Relaxed structures: PdGe on CdTe(110)

The contact is strained to fit the semiconductor's face, in one or more orientations, and the learned potential PET-MAD chose the terminations. DFT then relaxed each cell, with the semiconductor's middle held.

A periodic cell with two interfaces (Cd33Ge40Pd48Te33), relaxed in r2SCAN:
154
Lattice="0 6.5606 0 -13.9172 0 0 -6.3944 -3.2986 41.125" pbc="T T T"
Cd -9.278 0 0
Cd -4.639 0 0
Cd 0 0 0
Te -11.598 1.64 0
Te -6.959 1.64 0
Te -2.32 1.64 0
Cd -11.598 3.28 2.32
Cd -6.959 3.28 2.32
Cd -2.319 3.28 2.32
Te -13.917 4.92 2.32
Te -9.278 4.92 2.32
Te -4.639 4.92 2.32
Cd -13.917 0 4.639
Cd -9.278 0 4.639
Cd -4.639 0 4.639
Te -11.598 1.64 4.639
Te -6.959 1.64 4.639
Te -2.32 1.64 4.639
Cd -2.319 3.336 6.91
Te -13.868 4.852 6.885
Te -4.687 4.851 6.884
Cd -11.493 3.258 6.998
Cd -7.062 3.258 6.999
Te -9.277 5.006 7.054
Cd -13.935 0.1 8.998
Cd -4.614 0.094 9.002
Te -2.317 1.731 9.224
Te -11.592 1.615 9.335
Te -6.958 1.612 9.334
Cd -9.276 -0.073 9.592
Te -9.277 4.456 11.62
Te -14.2 5.396 11.618
Te -4.341 5.402 11.621
Cd -12.446 2.237 11.991
Cd -6.108 2.237 11.99
Cd -2.314 2.341 12.039
Pd -2.308 -0.208 13.313
Pd -12.578 -0.183 13.508
Pd -5.98 -0.183 13.502
Pd -14.296 3.636 13.527
Pd -4.255 3.628 13.52
Pd -9.278 -0.254 13.567
Pd -10.95 3.847 13.646
Pd -7.615 3.843 13.648
Ge -4.105 1.249 14.332
Ge -14.444 1.254 14.342
Ge -10.921 1.403 14.41
Ge -7.636 1.404 14.41
Ge -16.235 4.469 15.016
Ge -12.709 4.592 15.249
Ge -5.844 4.584 15.239
Ge -9.286 4.606 15.349
Pd -16.236 0.4 16.126
Pd -4.061 2.991 16.249
Pd -12.75 0.483 16.259
Pd -9.271 0.512 16.328
Pd -5.816 0.479 16.251
Pd -14.489 2.999 16.256
Pd -11.028 3.015 16.36
Pd -7.537 3.022 16.363
Ge -14.521 -1.057 17.305
Ge -4.044 -1.063 17.29
Ge -11.036 -1 17.418
Ge -7.516 -1.009 17.409
Ge -16.242 2.196 17.954
Ge -5.766 2.23 18.048
Ge -12.79 2.23 18.062
Ge -9.277 2.237 18.12
Pd -12.828 -0.252 19.117
Pd -16.257 -0.237 19.088
Pd -5.729 -0.248 19.115
Pd -14.556 3.769 19.112
Pd -4.02 3.775 19.112
Pd -9.264 -0.252 19.151
Pd -11.045 3.769 19.152
Pd -7.501 3.767 19.157
Ge -14.553 1.293 20.219
Ge -11.043 1.257 20.213
Ge -7.487 1.265 20.233
Ge -4.037 1.316 20.214
Ge -12.814 4.546 20.896
Ge -9.257 4.535 20.914
Ge -16.263 4.595 20.911
Ge -5.747 4.573 20.911
Pd -16.283 0.49 22.015
Pd -12.796 0.485 21.972
Pd -9.258 0.485 21.974
Pd -5.738 0.488 22.017
Pd -14.573 3.031 22.014
Pd -11.037 3.027 21.976
Pd -7.471 3.027 22.011
Pd -4.041 3.042 22.04
Ge -11.023 -1.048 23.007
Ge -14.534 -1.054 23.078
Ge -7.509 -1.054 23.064
Ge -4.058 -1.09 23.175
Ge -12.784 2.27 23.72
Ge -9.263 2.274 23.705
Ge -16.257 2.208 23.837
Ge -5.779 2.221 23.826
Pd -12.761 -0.265 24.762
Pd -9.274 -0.272 24.765
Pd -11.019 3.786 24.797
Pd -16.239 -0.298 24.877
Pd -5.81 -0.291 24.868
Pd -14.492 3.753 24.875
Pd -7.56 3.758 24.867
Pd -4.057 3.672 24.999
Ge -11.014 1.319 25.773
Ge -14.457 1.295 25.888
Ge -7.59 1.303 25.874
Ge -4.066 1.179 26.109
Ge -12.663 -1.888 26.711
Ge -9.378 -1.885 26.715
Ge -16.193 -2.04 26.795
Ge -5.854 -2.039 26.779
Pd -12.682 0.55 27.474
Pd -9.352 0.558 27.477
Pd -16.05 0.338 27.605
Pd -6.007 0.339 27.595
Pd -11.02 3.017 27.557
Pd -14.318 3.089 27.623
Pd -7.722 3.087 27.616
Pd -17.987 3.063 27.811
Cd -7.859 -1.054 29.134
Cd -17.989 -0.952 29.086
Cd -14.193 -1.049 29.132
Te -11.024 1.165 29.504
Te -15.955 2.11 29.504
Te -6.098 2.101 29.503
Cd -11.033 3.196 31.535
Te -13.352 -1.681 31.789
Te -8.714 -1.68 31.789
Te -17.993 -1.564 31.899
Cd -15.695 3.361 32.122
Cd -6.373 3.361 32.12
Cd -13.249 -0.039 34.127
Cd -8.816 -0.039 34.128
Te -11.032 1.709 34.07
Cd -17.992 0.039 34.215
Te -15.624 1.555 34.239
Te -6.442 1.556 34.238
Te -17.992 -1.658 36.486
Te -13.353 -1.658 36.486
Te -8.714 -1.658 36.486
Cd -15.673 3.262 36.486
Cd -11.034 3.262 36.486
Cd -6.394 3.262 36.486
Cd -17.992 -0.018 38.806
Cd -13.353 -0.018 38.806
Cd -8.714 -0.018 38.806
Te -15.673 1.622 38.806
Te -11.034 1.622 38.806
Te -6.394 1.622 38.806

A periodic cell with two interfaces (Cd39Ge32Pd39Te39), relaxed in r2SCAN:
149
Lattice="0 6.5606 0 -13.9172 0 0 -5.8028 3.1555 42.4662" pbc="T T T"
Cd -9.278 0 0
Cd -4.639 0 0
Cd 0 0 0
Te -11.598 1.64 0
Te -6.959 1.64 0
Te -2.32 1.64 0
Cd -11.598 3.28 2.32
Cd -6.959 3.28 2.32
Cd -2.319 3.28 2.32
Te -13.917 4.92 2.32
Te -9.278 4.92 2.32
Te -4.639 4.92 2.32
Te -11.598 1.64 4.639
Te -6.959 1.64 4.639
Te -2.319 1.64 4.639
Cd -13.917 6.561 4.639
Cd -9.278 6.561 4.639
Cd -4.639 6.561 4.639
Cd -2.292 3.338 6.889
Te -4.641 4.918 6.95
Cd -11.548 3.294 6.963
Cd -6.959 3.276 6.958
Te -13.872 4.933 6.96
Te -9.249 4.962 6.988
Te -2.304 1.573 9.096
Te -11.55 1.71 9.333
Te -6.932 1.686 9.307
Cd -4.683 6.548 9.277
Cd -13.824 6.615 9.266
Cd -9.266 6.607 9.336
Cd -2.234 3.599 11.001
Cd -6.757 3.48 11.511
Te -9.237 4.875 11.58
Te -13.771 4.993 11.597
Te -4.464 5.124 11.725
Cd -11.574 3.183 11.801
Te -15.645 1.804 13.284
Te -7.316 1.859 13.897
Cd -15.209 5.674 14.045
Te -11.232 1.531 14.161
Pd -5.349 3.879 14.189
Cd -9.193 5.891 14.216
Cd -4.269 1.303 14.281
Pd -2.53 3.486 15.326
Pd -9.266 3.16 15.475
Pd -12.694 6.132 15.457
Pd -6.162 6.417 15.467
Pd -14.43 1.685 15.737
Ge -4.048 5.196 15.943
Ge -6.961 4.036 15.98
Ge -13.873 4.058 15.986
Ge -10.937 4.737 16.368
Pd -11.825 2.322 16.816
Pd -5.047 2.426 16.855
Pd -8.594 5.682 16.905
Pd -15.495 5.776 16.903
Ge -2.604 1.689 17.206
Ge -9.44 1.52 17.401
Ge -13.417 7.113 17.71
Ge -6.68 7.238 17.743
Pd -4.19 6.428 18.147
Pd -7.563 3.123 18.272
Pd -14.553 3.173 18.271
Pd -11.004 6.365 18.389
Ge -5.036 4.011 18.737
Ge -11.99 3.862 18.812
Ge -16.183 4.897 19.144
Ge -9.152 4.806 19.265
Pd -3.169 2.378 19.631
Pd -13.652 5.645 19.719
Pd -10.102 2.336 19.835
Pd -6.612 5.668 19.793
Ge -14.642 1.563 20.234
Ge -7.619 1.538 20.264
Ge -4.71 7.213 20.569
Ge -11.765 7.179 20.675
Pd -12.766 3.082 21.131
Pd -5.714 3.115 21.095
Pd -16.144 6.366 21.222
Pd -9.26 6.39 21.222
Ge -3.231 3.898 21.681
Ge -10.265 3.945 21.781
Ge -14.271 4.841 22.129
Ge -7.351 4.82 22.079
Pd -8.345 2.396 22.545
Pd -4.877 5.624 22.532
Pd -15.249 2.369 22.642
Pd -11.831 5.663 22.719
Ge -5.82 8.099 23.08
Ge -12.728 8.166 23.219
Ge -16.913 7.155 23.566
Ge -9.94 7.296 23.555
Pd -3.96 3.098 23.983
Pd -14.37 6.432 24.107
Pd -7.407 6.406 24.071
Pd -10.789 3.2 24.208
Ge -15.466 3.884 24.646
Ge -8.321 3.97 24.592
Ge -5.548 4.805 24.96
Ge -12.369 4.962 25.174
Pd -6.422 2.394 25.412
Pd -13.463 2.492 25.405
Pd -9.949 5.773 25.471
Pd -17.068 5.616 25.573
Ge -4.105 8.025 26.008
Ge -10.793 8.272 26.199
Ge -15.046 7.337 26.407
Ge -8.095 7.306 26.388
Pd -14.414 4.937 26.683
Pd -16.261 2.889 26.846
Pd -8.811 3.083 26.892
Pd -5.757 6.44 26.887
Pd -12.513 6.862 26.967
Cd -6.037 2.762 28.115
Te -17.741 4.785 28.196
Cd -13.881 2.506 28.303
Te -8 5.266 28.296
Cd -10.74 2.882 28.734
Te -12.649 5.032 28.903
Cd -17.405 6.42 30.554
Te -5.815 8.13 30.726
Te -15.135 8.152 30.771
Cd -8.132 6.505 30.895
Te -10.507 8.039 31.135
Cd -12.924 6.53 31.305
Te -17.419 4.884 33.029
Cd -15.181 3.155 33.148
Cd -5.755 3.154 33.088
Te -8.075 4.813 33.173
Cd -10.397 3.231 33.33
Te -12.81 4.713 33.398
Cd -17.428 6.392 35.461
Cd -8.069 6.441 35.508
Te -15.142 8.09 35.493
Te -5.78 8.114 35.462
Cd -12.803 6.51 35.58
Te -10.42 8.048 35.561
Cd -15.081 3.156 37.827
Cd -10.442 3.156 37.827
Cd -5.803 3.156 37.827
Te -17.4 4.796 37.827
Te -12.761 4.796 37.827
Te -8.122 4.796 37.827
Cd -17.4 6.436 40.147
Cd -12.761 6.436 40.147
Cd -8.122 6.436 40.147
Te -15.081 8.076 40.147
Te -10.442 8.076 40.147
Te -5.803 8.076 40.147

A periodic cell with two interfaces (Cd37Ge41Pd49Te36), relaxed in r2SCAN:
163
Lattice="4.6391 6.5606 0 -9.2781 6.5606 0 4.2322 -1.2153 43.4957" pbc="T T T"
Cd 0 0 0
Te -2.32 1.64 0
Cd -4.639 6.561 0
Cd 0 6.561 0
Te -6.959 8.201 0
Te -2.32 8.201 0
Cd -2.32 3.28 2.319
Cd 2.32 3.28 2.319
Te -4.639 4.92 2.319
Te 0 4.92 2.319
Cd -2.319 9.841 2.319
Te -4.639 11.481 2.319
Cd -4.639 6.561 4.639
Cd 0 6.561 4.639
Cd 4.639 6.561 4.639
Te -6.959 8.201 4.639
Te -2.32 8.201 4.639
Te 2.32 8.201 4.639
Te 0.003 4.873 6.913
Te -4.584 4.971 6.942
Cd -2.295 9.966 6.859
Cd -2.304 3.229 7.006
Cd 2.299 3.18 7.029
Te -4.682 11.455 6.956
Cd -4.725 6.956 8.984
Cd -0.056 6.624 9.095
Te -2.271 8.367 9.196
Te 2.459 8.019 9.299
Cd 4.829 6.307 9.427
Te 2.158 1.782 9.471
Cd -1.96 3.776 11.049
Te -4.435 5.08 11.087
Te -4.756 10.986 11.685
Te 0.088 5.639 11.808
Cd -1.379 9.233 11.799
Pd 2.202 7.868 12.172
Cd 1.815 3.311 12.333
Cd -4.801 7.919 12.526
Ge -0.278 0.981 13.394
Pd -0.822 3.416 13.643
Ge -3.355 3.085 13.687
Ge -6.495 5.362 13.725
Pd 3.035 5.517 13.741
Pd -0.213 7.628 13.705
Pd -3.211 9.901 13.707
Pd 2.075 1.106 13.829
Pd -4.001 5.516 13.78
Pd 2.453 7.9 15.222
Ge -2.198 8.075 15.234
Pd 1.562 3.531 15.311
Ge 1.008 5.935 15.35
Pd -4.664 7.923 15.338
Pd -0.77 10.072 15.26
Ge 4.031 3.772 15.376
Pd -1.485 5.702 15.362
Pd 5.442 5.76 15.429
Ge -0.872 3.327 16.179
Ge -3.978 5.525 16.23
Ge 2.19 1.177 16.305
Ge 0.958 9.178 16.943
Ge 4.023 7.035 17.036
Ge -2.143 11.355 17.009
Ge 2.171 4.4 17.689
Ge -0.91 6.579 17.698
Ge -4.007 8.762 17.692
Pd -2.312 4.578 17.901
Pd 4.658 4.63 17.92
Pd -5.401 6.762 17.946
Pd 1.574 6.825 17.872
Pd -1.515 8.998 17.85
Pd 0.748 2.434 17.962
Pd -2.878 7.056 19.442
Pd 3.279 2.681 19.464
Pd 0.187 4.888 19.466
Pd 4.019 7.015 19.545
Pd 0.93 9.183 19.48
Pd -2.147 11.377 19.528
Ge -1.218 2.898 19.65
Ge -4.28 5.061 19.639
Ge 1.884 0.698 19.653
Ge 4.667 4.636 20.43
Ge 1.578 6.825 20.411
Ge -1.514 9.014 20.399
Ge 1.878 3.969 21.171
Ge -1.212 6.165 21.165
Ge -4.298 8.347 21.154
Ge -3.067 3.535 21.92
Ge 0.029 1.346 21.953
Ge -6.165 5.733 21.956
Pd -3.663 5.977 22.045
Pd 2.524 1.607 22.088
Pd -0.562 3.789 22.054
Pd 3.266 5.917 22.128
Pd 0.17 8.122 22.103
Pd -2.927 10.312 22.12
Pd 2.715 8.387 23.631
Pd 1.892 3.962 23.699
Pd -1.198 6.175 23.682
Pd 5.765 6.222 23.691
Pd -4.31 8.357 23.674
Pd -0.407 10.581 23.66
Ge 1.297 6.402 23.837
Ge 4.382 4.216 23.876
Ge -1.824 8.603 23.865
Ge 2.545 1.618 24.642
Ge -0.592 3.791 24.561
Ge -3.639 5.968 24.553
Ge 1.269 9.662 25.342
Ge 4.377 7.469 25.429
Ge -1.846 11.855 25.371
Ge 2.495 4.861 26.232
Pd -1.966 5.067 26.249
Ge -0.575 7.107 26.162
Pd -4.998 7.176 26.225
Pd 1.942 7.301 26.152
Pd -1.2 9.537 26.237
Pd 0.992 2.92 26.257
Pd 4.972 5.078 26.278
Ge -3.667 9.234 26.404
Pd 3.476 3.016 27.652
Pd 0.565 5.494 27.759
Pd -2.471 7.515 27.788
Pd 1.417 9.654 27.839
Ge -3.977 5.475 27.926
Pd 4.274 7.603 27.93
Pd -1.812 11.902 27.861
Ge -0.794 3.486 27.998
Te 2.136 1.113 29.006
Cd 4.833 5.049 29.038
Cd -1.095 9.485 29.088
Te 1.853 7.337 29.316
Cd -0.712 5.488 30.117
Te -3.142 6.826 30.313
Cd 2.091 2.157 31.692
Te 4.288 4.004 31.702
Te -0.456 10.301 31.861
Cd 1.803 8.616 31.952
Te -0.389 3.547 32.11
Cd -2.8 8.859 32.302
Te 1.977 0.543 34.089
Cd 4.286 5.475 34.14
Cd -5.085 5.36 34.215
Te 1.872 6.954 34.243
Cd -0.422 5.289 34.328
Te -2.74 6.945 34.371
Cd 1.971 2.06 36.507
Te 4.243 3.784 36.47
Cd 1.886 8.617 36.534
Te -0.418 10.276 36.536
Te -0.399 3.64 36.614
Cd -2.751 8.674 36.6
Te 1.913 0.425 38.857
Cd -5.046 5.345 38.857
Cd -0.407 5.345 38.857
Cd 4.232 5.345 38.857
Te -2.726 6.985 38.857
Te 1.913 6.985 38.857
Cd 1.913 2.065 41.176
Te -0.407 3.705 41.176
Te 4.232 3.705 41.176
Cd -2.726 8.626 41.176
Cd 1.913 8.626 41.176
Te -0.407 10.266 41.176
